Relaxed structures: amorphous As50Ge17Se33

A learned potential made each cell by melting and quenching, and DFT then relaxed it at 0 K.

A cell of the glass, with its volume free (As50Ge17Se33), relaxed in r2SCAN+rVV10:
100
Lattice="13.9383 0 0 0 13.9383 0 0 0 13.9383" pbc="T T T"
Ge 11.315 3.256 0.005
Se 4.931 5.244 0.346
Se 6.605 9.235 0.303
As 1.6 11.742 0.375
As 6.099 1.581 0.547
Se 13.871 7.281 0.635
Ge 11.513 6.926 0.701
Se 1.214 1.532 0.785
Se 10.73 9.207 0.842
Se 11.889 13.112 0.871
As 8.081 0.743 1.687
As 8.472 5.247 1.749
As 13.769 3.082 1.922
Se 0.496 10.444 2.042
As 4.723 12.064 1.988
As 4.381 1.985 2.235
Se 3.431 8.412 2.582
As 4.943 5.443 2.749
As 7.09 11.494 2.702
As 7.941 3.021 2.828
Ge 13.818 6.366 2.822
Ge 12.968 12.111 2.784
Se 11.493 5.833 2.882
Se 1.365 4.547 3.146
Se 7.015 6.595 3.058
As 10.77 1.012 3.552
As 4.727 13.932 3.639
Ge 4.228 10.379 3.698
As 5.706 3.317 3.832
As 7.188 13.762 3.798
Ge 13.12 1.615 3.902
Se 0.554 13.611 3.888
As 10.622 9.077 4.33
As 9.84 3.114 4.455
Se 0.074 7.85 4.638
Se 6.401 10.2 4.668
Ge 2.439 8.146 4.761
As 12.085 10.982 4.865
Se 9.697 11.166 5.077
Se 2.648 10.425 5.485
As 9.596 1.08 5.768
As 3.815 6.344 5.797
Se 13.36 2.761 5.967
As 8.696 5.792 6.273
As 4.537 12.709 6.618
As 11.178 5.655 6.728
As 10.932 8.183 6.705
Se 6.536 0.133 6.866
Ge 11.604 1.543 7.126
Se 5.394 3.841 7.094
Se 5.244 7.774 7.083
Se 2.995 0.547 7.21
As 2.168 5.171 7.232
Se 8.624 8.002 7.302
As 12.568 13.189 7.397
Ge 7.561 4.34 8.015
Ge 5.025 1.61 8.132
As 0.349 6.688 8.079
Se 0.326 10.289 8.059
As 8.41 2.156 8.544
Ge 11.974 9.758 8.529
As 10.683 11.928 8.507
Se 7.105 11.057 8.831
As 4.887 11.941 8.999
As 10.71 2.631 9.187
As 11.1 5.119 9.192
As 13.538 4.636 9.335
Ge 5.123 6.739 9.252
As 3.508 9.848 9.383
As 3.177 5.252 9.478
As 13.518 13.846 9.582
Se 7.178 5.76 9.94
As 1.691 7.208 10.088
Ge 0.476 11.592 10.096
Se 11.979 8.19 10.195
As 5.94 2.401 10.515
As 11.525 12.844 10.695
Ge 6.835 9.798 10.821
Se 2.141 1.404 10.93
As 4.795 8.464 10.956
As 6.227 0.021 11.082
Se 9.006 8.919 11.237
As 2.701 11.353 11.18
As 13.923 5.987 11.409
As 8.594 13.698 11.583
As 12.779 10.949 11.847
Se 12.529 2.468 11.919
As 3.979 2.363 12.176
Ge 0.831 2.566 12.561
Se 9.279 2.009 12.682
Ge 7.137 3.116 12.725
Se 1.633 4.768 12.75
Se 1.822 9.838 12.823
As 6.036 11.096 12.808
Se 10.673 5.544 12.95
As 4.712 0.163 13.067
As 13.619 12.927 13.135
Ge 8.846 9.779 13.438
As 7.244 5.457 13.587
As 8.117 12.217 13.554

A cell of the glass, with its volume free (As50Ge17Se33), relaxed in r2SCAN+rVV10:
100
Lattice="13.9976 0 0 0 13.9976 0 0 0 13.9976" pbc="T T T"
As 7.926 8.372 0.005
As 6.062 1.655 0.486
Se 0.252 1.783 0.669
Se 0.762 8.371 0.728
As 9.863 11.268 0.788
As 5.946 9.906 1.312
As 13.074 9.897 1.572
Se 1.955 11.85 1.687
As 7.795 2.741 1.909
As 4.231 12.577 2.083
As 9.426 9.282 2.249
As 11.548 8.076 2.294
Se 7.37 6.306 2.393
As 5.989 4.339 2.515
Se 3.469 6.821 2.66
Ge 5.582 7.905 2.784
Ge 13.618 2.295 2.907
As 7.267 13.632 3.134
As 3.518 0.744 3.185
Se 13.139 0.076 3.433
Se 11.739 3.706 3.368
Se 10.655 12.153 4.114
As 4.268 11.372 4.208
As 9.334 0.198 4.343
Ge 5.695 1.167 4.343
Se 1.405 2.977 4.321
As 6.71 11.62 4.403
As 9.494 10.105 4.639
As 12.936 5.387 4.704
As 11.742 8.916 4.662
As 6.593 3.461 4.766
Ge 3.255 7.703 4.897
Se 1.697 9.534 4.865
Se 5.578 8.271 5.171
As 10.82 6.734 5.273
As 3.101 13.343 5.277
As 12.63 0.509 5.721
Se 4.591 4.204 5.902
As 1.728 6.11 6.024
As 13.297 12.143 6.237
As 0.541 2.069 6.397
As 0.38 8.214 6.399
Se 8.615 0.231 6.611
As 4.916 0.428 6.562
Ge 6.719 12.761 6.573
Ge 12.994 4.032 6.838
Se 7.862 5.82 7.041
Se 10.738 3.35 7.437
Se 11.234 7.263 7.577
As 11.285 11.666 7.621
Ge 4.383 10.899 8.083
Ge 5.131 4.067 8.231
Ge 9.879 5.422 8.241
Se 6.881 11.195 8.306
As 6.809 7.501 8.406
As 0.6 12.15 8.365
As 1.983 6.193 8.514
Se 1.523 8.554 8.521
As 11.225 13.928 8.63
Se 6.96 2.7 8.846
As 13.618 5.317 8.878
As 13.638 0.338 9.005
Se 3.071 3.016 8.978
Se 12.853 10.683 9.16
Se 5.069 6.139 9.391
Se 3.785 13.02 9.367
Se 4.27 9.278 9.959
As 0.488 3.433 10.2
Ge 8.26 7.522 10.509
Se 9.715 5.594 10.592
As 9.464 9.731 10.829
Ge 6.13 2.118 11.013
As 10.972 13.3 11.019
Ge 3.565 1.933 11.135
Se 12.869 7.789 11.112
As 9.977 1.569 11.225
Ge 5.134 12.647 11.235
As 7.258 13.949 11.199
As 13.318 0.13 11.479
As 12.428 2.44 11.485
As 5.71 10.235 11.588
Se 2.411 6.927 11.781
Se 1.167 10.796 11.822
Ge 1.303 4.81 12.132
Se 6.736 7.079 12.296
Ge 0.726 8.521 12.365
Ge 11.167 8.87 12.355
Se 3.152 3.589 12.947
As 8.287 10.548 12.854
Se 3.624 13.481 12.92
As 6.542 3.569 12.977
As 4.366 9.4 13.527
Ge 2.777 11.304 13.527
As 11.958 10.84 13.598
As 7.641 13.935 13.637
As 9.718 1.344 13.652
Se 13.575 5.254 13.727
Se 10.18 7.167 13.667
As 8.844 3.654 13.847
As 12.467 3.17 13.868

A cell of the glass, with its volume free (As50Ge17Se33), relaxed in r2SCAN+rVV10:
100
Lattice="14.1147 0 0 0 14.1147 0 0 0 14.1147" pbc="T T T"
As 9.799 0.688 0.315
Se 0.253 6.489 0.369
Ge 12.037 6.976 0.379
As 4.11 11.031 0.436
As 12.238 0.541 0.543
As 6.424 11.818 0.712
As 5.99 0.141 0.916
As 4.266 2.536 0.862
As 0.61 11.499 0.938
As 12.316 12.138 1.03
As 11.742 9.339 1.095
As 12.855 3.112 1.582
Se 2.65 4.078 1.774
As 3.251 9.235 2.05
As 3.717 0.459 2.071
As 9.105 12.06 2.236
As 13.847 5.33 2.429
Se 11.462 5.825 2.396
As 5.949 2.902 2.745
Se 7.299 9.176 2.714
As 9.385 0.39 2.752
Se 0.101 1.525 2.875
Se 5.611 5.998 2.926
As 6.963 0.648 3.098
As 6.856 11.501 3.101
As 1.488 12.537 3.093
As 10.49 8.784 3.24
Ge 5.185 8.292 3.33
As 13.882 9.171 3.493
As 12.199 12.603 3.492
As 3.465 11.127 3.645
Se 8.94 4.423 4.007
As 2.865 3.834 4.151
As 10.335 11.144 4.152
As 4.285 1.848 4.257
As 1.699 8.087 4.525
As 14.025 11.387 4.57
As 0.566 2.928 4.768
Ge 7.026 5.408 4.791
As 12.107 8.711 5.165
As 8.664 2.087 5.554
As 4.489 8.176 5.682
As 2.781 9.961 5.738
Se 12.555 6.395 5.784
Se 10.988 2.623 5.932
Se 8.141 7.05 6.084
Se 1.269 1.128 6.222
Se 5.335 13.263 6.175
As 11.541 0.283 6.322
As 9.173 13.749 6.326
Se 5.758 4.009 6.362
Se 7.952 10.593 6.362
Ge 0.582 7.182 6.523
Ge 6.598 8.696 6.754
Se 2.142 5.456 7.124
As 7.77 3.319 7.543
As 4.533 0.9 7.601
Ge 6.689 12.051 7.726
Se 0.306 8.886 8.106
Se 12.714 11.952 8.318
Ge 0.13 1.358 8.356
Se 10.501 8.143 8.425
As 12.095 0.149 8.72
Ge 6.738 1.337 8.711
As 8.383 13.583 8.651
Se 13.381 3.53 8.931
Se 6.201 8.669 9.139
As 5.031 10.789 9.079
Ge 1.361 4.584 9.182
As 3.364 13.562 9.215
Ge 12.763 7.446 9.407
Se 3.099 3.003 9.615
As 9.483 9.635 9.915
As 3.176 7.49 10.005
As 1.78 1.094 10.207
Ge 11.516 11.06 10.195
Se 6.718 5.271 10.277
Se 1.362 6.167 10.957
As 6.6 1.268 11.181
As 6.094 11.644 11.151
Se 12.836 9.262 11.275
As 4.685 13.719 11.324
Ge 5.014 6.509 11.445
Se 2.629 9.345 11.443
As 10.413 2.037 11.538
Ge 6.206 3.617 11.946
Se 11.508 12.619 11.926
Ge 9.289 13.808 11.922
Ge 10.525 8.62 11.957
As 12.712 1.359 12.336
Ge 4.697 9.982 12.426
Se 10.9 6.312 12.479
Se 4.263 4.692 12.82
Se 6.071 8.127 12.908
Se 1.023 13.066 13.251
Se 13.663 3.334 13.389
As 9.905 3.072 13.721
Se 7.609 3.807 13.893
Se 9.758 9.746 13.892
Ge 3.293 13.427 13.862

A cell of the glass, with its volume free (As50Ge17Se33), relaxed in r2SCAN+rVV10:
100
Lattice="13.9731 0 0 0 13.9731 0 0 0 13.9731" pbc="T T T"
As 0.081 0.224 0.149
As 10.872 9.205 0.16
Se 1.639 4.073 0.268
As 11.277 6.707 0.394
As 3.997 3.771 0.65
As 5.255 9.873 0.902
Ge 4.588 6.184 0.961
Se 2.636 7.524 1.086
As 3.294 0.98 1.493
Ge 7.5 7.393 1.511
Se 12.535 10.312 1.499
Ge 0.707 2.243 1.587
Se 12.248 3.332 1.591
Se 13.232 6.57 1.757
Se 2.551 12.686 1.814
Se 9.427 6.091 1.909
As 7.559 9.869 1.851
Ge 11.204 1.059 2.051
Ge 4.583 11.66 2.482
As 5.517 1.366 2.614
Se 8.902 1.302 2.77
Se 5.966 6.25 2.954
Ge 13.113 8.553 3.022
Se 9.969 11.716 3.249
Se 12.753 0.164 3.599
Ge 2.907 7.696 3.569
Se 5.668 13.308 3.901
As 1.312 2.87 3.987
As 4.585 3.186 4.132
Se 1.028 9.239 4.191
Ge 6.734 9.767 4.231
Se 4.285 9.974 4.271
As 12.047 11.918 4.427
Se 11.226 8.532 4.462
As 13.029 3.581 4.675
Se 1.742 0.804 5.144
Se 8.94 1.03 5.089
Se 7.604 7.834 5.294
Ge 9.068 12.578 5.292
Se 10.006 4.967 5.351
Se 6.367 3.84 5.662
Se 13.871 5.582 5.695
Ge 11.71 6.587 5.749
Ge 3.739 1.869 6
As 7.191 11.26 6.175
As 12.244 2.081 6.469
Se 4.257 7.092 6.614
Se 11.019 12.273 6.627
As 8.675 9.361 6.899
As 5.393 0.414 7.153
Ge 4.831 4.869 7.218
As 10.393 3.587 7.259
As 3.415 12.941 7.35
Se 2.873 3.554 7.46
Se 2.527 9.883 7.637
Se 11.435 7.292 7.992
As 7.774 6.307 8.248
As 13.814 2.316 8.345
As 0.071 13.795 8.461
Ge 3.11 7.765 8.57
As 7.206 3.057 8.81
As 7.17 8.629 8.777
As 4.201 11.126 8.838
As 11.516 5.097 8.951
Se 1.324 6.297 9.051
As 2.354 0.12 9.283
As 5.933 5.08 9.368
As 5.486 1.394 9.489
As 10.841 10.157 9.832
Ge 9.288 5.469 10.006
Se 7.174 13.678 9.952
As 12.024 2.078 10.051
As 0.839 10.605 10.142
As 10.328 12.409 10.229
Se 4.235 8.258 10.617
Ge 8.737 9.123 10.62
As 2.741 12.075 10.708
As 12.982 13.84 10.748
As 8.569 3.231 10.85
As 1.205 6.639 11.454
Ge 2.062 8.939 11.533
Se 12.801 7.075 11.572
As 13.408 3.268 11.766
Se 9.285 7.069 11.776
As 12.157 9.382 11.937
As 0.85 1.229 12.039
Ge 7.649 13.797 12.315
As 4.752 2.948 12.389
As 13.925 11.109 12.444
As 9.486 12.205 12.549
As 5.538 10.95 12.649
As 7.965 10.257 12.692
As 7.145 3.645 12.887
As 4.027 0.596 13.078
As 11.483 2.91 13.271
Se 6.235 7.068 13.418
As 11.667 0.456 13.642
Se 8.293 1.699 13.673
As 1.704 9.967 13.674
As 5.921 13.089 13.814

A cell of the glass, with its volume free (As50Ge17Se33), relaxed in r2SCAN+rVV10:
100
Lattice="13.9775 0 0 0 13.9775 0 0 0 13.9775" pbc="T T T"
Ge 2.331 1.214 0.038
As 3.237 5.027 0.059
Se 5.761 9.188 0.051
As 11.097 4.805 0.275
Se 1.908 8.436 0.353
As 5.613 4.996 0.65
As 2.419 12.158 0.622
As 12.5 6.983 0.766
Se 12.576 11.829 0.828
Se 0.11 1.445 0.991
As 8.709 11.881 1.283
As 3.744 0.012 1.591
Se 10.912 8.5 1.628
Ge 3.95 8.847 1.585
Ge 0.41 13.107 1.671
As 5.639 2.805 1.761
Ge 8.899 1.322 2.05
Ge 0.674 7.406 2.098
Ge 10.883 12.462 2.362
Se 7.557 13.423 2.673
Se 7.79 3.27 2.809
Se 1.374 5.309 2.898
As 11.152 0.899 3.028
Se 4.392 7.058 3.088
Se 3.698 10.733 3.065
As 6.037 10.647 3.638
As 1.658 2.463 3.735
Se 0.328 9.067 3.734
Ge 11.944 9.067 3.718
Se 0.667 12.901 4.057
As 2.711 0.243 4.189
Se 7.808 7.062 4.241
Ge 5.815 8.317 4.544
As 11.333 11.285 4.539
Se 12.073 3.835 4.839
Se 5.01 4.603 5.067
Se 9.064 10.707 5.119
Se 10.39 0.405 5.269
As 13.767 2.129 5.308
As 1.198 5.741 5.283
Se 11.353 7.489 5.389
Ge 9.172 8.346 5.651
As 5.538 11.891 5.793
As 1.79 3.415 5.987
As 6.67 0.121 6.214
As 3.596 5.932 6.235
Ge 10.698 2.558 6.331
Se 8.367 3.116 6.499
As 4.597 8.259 6.692
As 3.219 11.832 6.751
As 2.723 0.21 6.911
As 4.875 1.134 7.605
As 6.653 10.879 7.726
Se 13.088 9.882 7.792
As 8.034 12.932 7.992
As 8.738 8.215 8.058
Ge 6.36 7.534 8.329
Ge 13.168 12.511 8.319
Se 0.405 5.999 8.425
Se 9.96 6.163 8.373
Ge 8.337 4.44 8.466
As 1.473 9.842 8.548
As 11.567 3.017 8.605
As 13.695 1.838 8.774
Se 6.12 5.218 8.769
Ge 2.983 6.027 8.751
As 4.481 11.406 8.858
Se 3.065 3.618 9.239
Ge 0.75 3.952 9.583
Se 1.302 11.97 9.613
As 4.708 13.75 9.643
As 11.986 8.882 9.701
As 10.149 1.489 9.926
As 10.262 10.674 10.104
As 7.125 13.961 10.066
Se 11.781 12.497 10.422
Se 8.621 3.294 10.508
Se 6.509 8.692 10.461
As 1.436 8.419 10.639
As 13.767 1.456 11.269
As 13.41 9.532 11.634
As 5.258 2.552 11.745
Se 3.036 9.896 11.7
As 11.697 4.282 11.833
As 3.946 5.942 11.81
As 10.344 7.428 11.761
As 7.277 12.238 11.838
As 11.448 1.808 12.045
As 0.174 3.841 11.999
Ge 4.742 8.26 12.053
As 6.151 4.808 12.173
As 12.803 7.209 12.328
Se 10.006 9.777 12.406
As 2.974 3.046 12.57
Se 1.917 13.337 12.552
As 9.255 13.088 13.098
Se 5.575 13.15 13.397
As 8.744 1.456 13.578
Se 9.3 6.212 13.649
Ge 6.289 1.455 13.697

A cell of the glass, with its volume free (As50Ge17Se33), relaxed in r2SCAN+rVV10:
100
Lattice="13.9949 0 0 0 13.9949 0 0 0 13.9949" pbc="T T T"
As 6.253 7.603 0.077
Se 8.139 3.426 0.178
Se 12.389 12.132 0.242
Se 8.427 10.949 0.351
As 8.533 5.797 0.536
As 4.767 5.7 0.572
Ge 10.813 10.334 0.609
Ge 4.34 10.865 0.656
Se 9.897 0.252 0.925
Se 1.145 7.396 0.886
Ge 11.599 1.909 1.187
As 13.55 5.615 1.237
Se 2.013 11.043 1.351
Se 13.797 1.133 1.561
As 11.942 7.381 2.034
Ge 6.464 8.421 2.435
As 5.956 4.822 2.554
As 9.892 6.149 2.622
Ge 8.756 0.673 2.981
As 10.486 10.331 2.996
As 5.106 10.414 2.981
Se 11.169 3.31 3.074
As 8.883 8.528 3.131
Se 6.465 0.052 3.183
Se 4.093 3.425 3.28
As 3.429 7.356 3.316
Se 0.267 4.747 3.379
As 7.183 11.732 3.474
As 13.733 12.012 3.661
As 8.902 2.969 3.79
As 13.423 0.52 3.897
Ge 2.563 5.135 3.87
As 5.675 6.744 4.083
Se 1.725 0.763 4.603
As 2.076 12.349 4.553
Se 9.978 13.548 4.669
As 0.327 8.389 4.843
As 2.731 8.677 5.256
Ge 9.037 8.664 5.627
Se 11.324 7.934 5.675
Se 12.467 11.552 5.677
As 9.857 1.751 5.8
Se 6.727 11.153 5.806
Se 2.198 4.986 6.344
Se 8.704 5.277 6.332
Ge 0.072 6.284 6.32
Se 12.541 4.429 6.433
As 6.207 2.792 6.492
As 9.075 10.958 6.495
As 13.882 10 6.785
As 1.563 11.845 6.908
Ge 10.87 5.99 6.964
As 7.569 7.253 7.062
Se 4.382 1.436 7.255
Ge 2.707 7.247 7.293
As 3.762 10.83 7.418
Se 5.49 4.859 7.475
As 8.11 1.61 7.641
Se 12.683 0.663 7.909
As 0.484 7.383 8.492
As 10.021 2.921 8.643
As 10.668 13.477 8.611
Se 8.836 10.258 8.81
Se 4.582 12.519 8.978
As 4.355 7.724 9.063
Ge 8.927 7.87 9.098
As 11.1 6.75 9.234
As 3.434 2.186 9.342
As 2.724 9.601 9.339
As 13.889 13.262 9.497
Ge 4.662 4.314 9.667
As 1.198 5.337 9.676
Se 12.012 11.737 9.669
As 6.88 1.99 10.283
As 10.583 1.265 10.372
As 10.453 4.679 10.402
As 3.352 6.141 10.686
Se 7.98 12.808 10.754
Se 0.413 2.41 10.897
As 6.778 4.337 10.898
As 3.808 11.254 10.879
As 4.777 1 11.113
As 5.736 9.784 11.281
As 13.404 5.742 11.412
Se 8.216 7.809 11.386
As 13.371 0.413 11.673
As 8.504 0.929 11.793
Se 0.549 9.669 11.764
Ge 9.924 6.283 12.412
Se 1.451 13.295 12.428
Ge 7.001 11.516 12.504
As 13.954 3.769 12.893
Ge 13.802 7.723 12.913
Se 4.191 2.345 13.041
As 4.359 8.923 13.118
Se 11.582 3.267 13.203
Ge 5.931 3.98 13.162
Ge 0.538 11.383 13.468
As 11.431 8.05 13.692
Se 5.321 12.804 13.679
